Relaxed structures from a DFT study of the aqueous equilibrium [Ru(NH2OH)(H2O)5]²⁺ ⇌ [Ru(NH2OH)(OH)(H2O)4]⁺ + H⁺; ligand, in any protonation state: hydroxylamine

They can include metastable forms and fragments. Learned potentials proposed many of the starting structures.

A dissolved species (13 H, 1 N, 6 O and 1 Ru atoms, charge +2, singlet), relaxed in B3LYP-D4 in a continuum of water:
21
pbc="F F F"
Ru 0.157 -0.031 0.061
N -0.801 1.782 -0.155
O -2.173 1.711 -0.568
H -0.801 2.335 0.712
H -0.357 2.372 -0.868
O 1.176 -1.935 0.341
O -1.764 -0.919 0.412
O 2.035 0.919 -0.311
O -0.006 -0.388 -2.04
O 0.331 0.315 2.162
H 0.781 1.144 2.398
H -1.925 -1.752 -0.061
H 2.333 0.82 -1.231
H 0.608 -2.713 0.215
H -0.874 -0.174 -2.42
H 0.83 -0.383 2.619
H 1.929 -2.073 -0.256
H -1.956 -1.105 1.347
H 0.16 -1.313 -2.289
H 2.765 0.576 0.232
H -2.448 0.811 -0.301

A dissolved species (13 H, 1 N, 6 O and 1 Ru atoms, charge +2, singlet), relaxed in B3LYP-D4 in a continuum of water:
21
pbc="F F F"
Ru 0.2 0.274 0.029
N -1.428 -0.971 -0.103
O -1.047 -2.35 -0.198
H -1.998 -0.762 -0.934
H -2.049 -0.891 0.713
O 0.843 -0.712 1.813
O 1.299 -1.059 -1.227
O -0.405 1.321 -1.731
O 1.947 1.567 0.175
O -0.851 1.663 1.27
H -1.861 -2.868 -0.342
H 0.853 -1.682 1.746
H 1.741 -0.466 2.089
H 0.934 -1.959 -1.162
H 2.24 -1.141 -0.998
H -0.307 0.795 -2.543
H -1.331 1.618 -1.732
H 2.18 2.003 -0.662
H 1.835 2.291 0.812
H -1.649 2.046 0.87
H -1.146 1.283 2.115

A dissolved species (13 H, 1 N, 6 O and 1 Ru atoms, charge +2, singlet), relaxed in B3LYP-D4 in a continuum of water:
21
pbc="F F F"
Ru -0.033 -0.144 -0.244
N 0.935 0.945 1.205
O 0.048 1.354 2.255
H 1.366 1.8 0.831
H 1.686 0.396 1.644
O -1.33 -0.946 1.252
O 1.25 0.599 -1.785
O -1.083 -1.28 -1.777
O 1.314 -1.754 0.155
O -1.343 1.494 -0.653
H 0.59 1.779 2.946
H -1.357 -0.348 2.02
H -2.253 -1.049 0.967
H 1.081 1.53 -2.01
H 2.2 0.554 -1.587
H -0.671 -1.213 -2.654
H -1.141 -2.233 -1.598
H 0.915 -2.457 0.696
H 1.644 -2.203 -0.641
H -2.131 1.24 -1.163
H -1.686 1.936 0.142

A dissolved species (13 H, 1 N, 6 O and 1 Ru atoms, charge +2, singlet), relaxed in B3LYP-D4 in a continuum of water:
21
pbc="F F F"
Ru -0.054 0.139 -0.162
N 0.676 -0.278 1.711
O 0.659 -1.68 2.006
H 1.65 0.038 1.807
H 0.134 0.191 2.449
O -1.829 -0.992 0.214
O 1.709 1.295 -0.516
O 0.982 -1.557 -0.946
O -0.829 0.564 -2.152
O -1.061 1.846 0.643
H -0.157 0.883 -2.777
H -1.686 -1.782 0.761
H 2.324 0.874 -1.14
H 0.53 -1.983 -1.693
H -0.933 2.663 0.132
H 1.061 -1.796 2.887
H 1.086 -2.254 -0.275
H -2.024 1.725 0.693
H 1.542 2.18 -0.882
H -2.258 -1.317 -0.595
H -1.524 1.242 -2.163

A dissolved species with 12 outer waters (37 H, 1 N, 18 O and 1 Ru atoms, charge +2, singlet), relaxed in B3LYP-D4 in a continuum of water:
57
pbc="F F F"
Ru 0.955 0.442 1.05
N -0.423 -0.709 0.039
O 0.105 -1.967 -0.425
H -0.769 -0.218 -0.795
H -1.251 -0.931 0.601
O 0.67 -0.625 2.889
O 2.542 -0.934 0.602
O 1.202 1.557 -0.78
O 2.459 1.652 2.079
O -0.611 1.8 1.626
H -0.558 -2.343 -1.076
H 0.38 -1.56 2.736
H 1.489 -0.684 3.406
H 3.164 -0.638 -0.112
H 2.132 -1.746 0.259
H 1.3 0.912 -1.527
H 0.37 2.066 -0.957
H 3.041 2.072 1.41
H 2.021 2.393 2.565
H -0.997 2.209 0.813
H -1.361 1.323 2.089
O -3.572 -1.544 -0.661
H -4.484 -1.783 -0.887
H -3.002 -2.088 -1.255
O -1.26 2.644 -0.856
H -1.549 3.518 -1.155
H -1.833 1.971 -1.321
O 1.605 -0.509 -2.513
H 1.314 -1.191 -1.876
H 2.573 -0.433 -2.373
O -2.673 0.751 -2.107
H -2.066 0.304 -2.737
H -3.041 0.027 -1.554
O 4.126 -0.005 -1.398
H 5.035 -0.325 -1.495
H 4.19 0.931 -1.095
O -0.872 -0.595 -3.795
H -0.919 -0.535 -4.761
H 0.073 -0.478 -3.558
O 3.703 2.474 -0.283
H 4.001 3.35 -0.57
H 2.772 2.379 -0.595
O -1.675 -2.695 -2.26
H -1.428 -2.041 -2.961
H -1.644 -3.573 -2.668
O -0.281 -3.042 2.107
H -0.015 -2.96 1.165
H 0.056 -3.898 2.413
O -2.935 -2.032 2.021
H -2.082 -2.514 2.056
H -3.172 -1.962 1.068
O 0.81 3.434 3.303
H 0.148 2.988 2.724
H 0.839 4.354 2.999
O -2.525 0.5 2.916
H -2.683 -0.423 2.58
H -3.39 0.935 2.889

A dissolved species (12 H, 1 N, 6 O and 1 Ru atoms, charge +1, singlet), relaxed in B3LYP-D4 in a continuum of water:
20
pbc="F F F"
Ru 0.226 -0.081 -0.001
N -1.318 1.269 -0.258
O -2.322 0.776 -1.158
H -1.811 1.494 0.613
H -1.009 2.167 -0.651
O -0.776 -1.002 1.656
O 1.849 -1.536 0.251
O -0.836 -1.261 -1.365
O 1.3 0.75 -1.666
O 1.355 1.244 1.34
H -1.923 -0.139 -1.381
H -1.573 -1.487 1.382
H -1.084 -0.376 2.333
H 2.094 -1.985 -0.574
H 1.626 -2.252 0.868
H -1.142 -2.08 -0.947
H 0.933 0.465 -2.519
H 1.298 1.722 -1.703
H 0.904 1.447 2.175
H 2.21 0.866 1.604

A dissolved species (12 H, 1 N, 6 O and 1 Ru atoms, charge +1, singlet), relaxed in B3LYP-D4 in a continuum of water:
20
pbc="F F F"
Ru -0.172 0.094 0.058
N 1.755 0.739 -0.288
O 2.524 -0.405 -0.664
H 2.198 1.165 0.536
H 1.838 1.437 -1.037
O 0.922 -1.475 1.052
O -1.137 1.737 -0.943
O -0.369 1.194 1.897
O 0.235 -0.948 -1.783
O -2.209 -0.711 0.374
H 1.746 -1.351 0.474
H 0.587 -2.366 0.863
H -0.627 2.1 -1.686
H -1.997 1.491 -1.324
H -1.064 1.873 1.875
H -0.585 0.637 2.663
H -0.071 -1.869 -1.797
H 1.231 -0.983 -1.631
H -2.469 -0.742 1.31
H -2.335 -1.618 0.052

A dissolved species (12 H, 1 N, 6 O and 1 Ru atoms, charge +1, singlet), relaxed in B3LYP-D4 in a continuum of water:
20
pbc="F F F"
Ru 0.183 -0.041 0.026
N -1.375 1.292 -0.245
O -2.367 0.785 -1.151
H -1.877 1.514 0.622
H -1.073 2.191 -0.638
O -0.875 -0.899 1.687
O 1.816 -1.478 0.301
O -0.851 -1.233 -1.35
O 1.268 0.799 -1.623
O 1.276 1.292 1.388
H -1.954 -0.124 -1.373
H -0.358 -1.555 2.184
H -1.682 -1.368 1.418
H 2.472 -1.444 -0.414
H 1.517 -2.402 0.32
H -1.15 -2.054 -0.931
H 0.909 0.519 -2.481
H 1.27 1.77 -1.655
H 0.768 1.553 2.174
H 2.083 0.882 1.74

A dissolved species (12 H, 1 N, 6 O and 1 Ru atoms, charge +1, singlet), relaxed in B3LYP-D4 in a continuum of water:
20
pbc="F F F"
Ru 0.145 0.021 -0.022
N -1.409 1.357 -0.286
O -2.455 0.812 -1.104
H -1.86 1.638 0.592
H -1.117 2.226 -0.749
O -0.855 -0.767 1.707
O 1.779 -1.424 0.202
O -0.951 -1.222 -1.299
O 1.094 0.854 -1.761
O 1.304 1.401 1.238
H -2.058 -0.106 -1.31
H -0.278 -1.287 2.291
H -1.581 -1.37 1.472
H 1.782 -2.093 -0.502
H 1.74 -1.934 1.028
H -1.224 -2.026 -0.832
H 2.063 0.885 -1.703
H 0.906 0.332 -2.559
H 0.84 1.687 2.041
H 2.136 1.015 1.556

A dissolved species with 12 outer waters (36 H, 1 N, 18 O and 1 Ru atoms, charge +1, singlet), relaxed in B3LYP-D4 in a continuum of water:
56
pbc="F F F"
Ru -0.081 0.309 0.117
N -1.425 1.874 0.026
O -2.538 1.57 -0.839
H -1.838 2.126 0.93
H -1.014 2.733 -0.354
O -1.177 -0.61 1.74
O 1.342 -1.378 0.09
O -1.437 -0.653 -1.205
O 1.015 1.232 -1.496
O 1.167 1.377 1.563
H -2.283 0.608 -1.122
H -0.57 -1.076 2.379
H -1.732 -1.335 1.361
H 1.695 -1.464 -0.829
H 0.925 -2.246 0.323
H -1.085 -0.802 -2.1
H 0.4 1.565 -2.203
H 1.527 2.012 -1.162
H 0.611 1.812 2.266
H 1.79 0.758 2.012
O 0.091 -3.628 0.963
H 0.303 -4.519 0.648
H -0.836 -3.437 0.669
O 2.066 -1.068 -2.51
H 1.911 -0.129 -2.256
H 2.98 -1.123 -2.875
O -2.268 -2.571 0.22
H -3.182 -2.838 0.048
H -2.001 -1.866 -0.483
O -0.82 1.831 -3.388
H -1.594 1.854 -2.797
H -0.771 0.9 -3.702
O 0.463 -2.091 3.291
H 1.336 -1.672 3.135
H 0.413 -2.801 2.616
O 2.707 -0.72 2.328
H 3.669 -0.799 2.403
H 2.458 -1.05 1.431
O 4.601 -1.356 -3.576
H 4.938 -0.559 -4.016
H 5.271 -1.563 -2.905
O -0.314 -0.865 -3.885
H -0.49 -1.487 -4.605
H 0.595 -1.065 -3.558
O -0.459 2.671 3.256
H -1.341 2.22 3.24
H -0.203 2.704 4.189
O 2.266 3.197 -0.141
H 3.235 3.191 -0.142
H 1.998 2.63 0.622
O -2.767 1.211 3.066
H -2.26 0.487 2.63
H -3.465 1.443 2.412
O -4.595 1.764 1.007
H -5.252 1.057 0.919
H -3.976 1.635 0.25
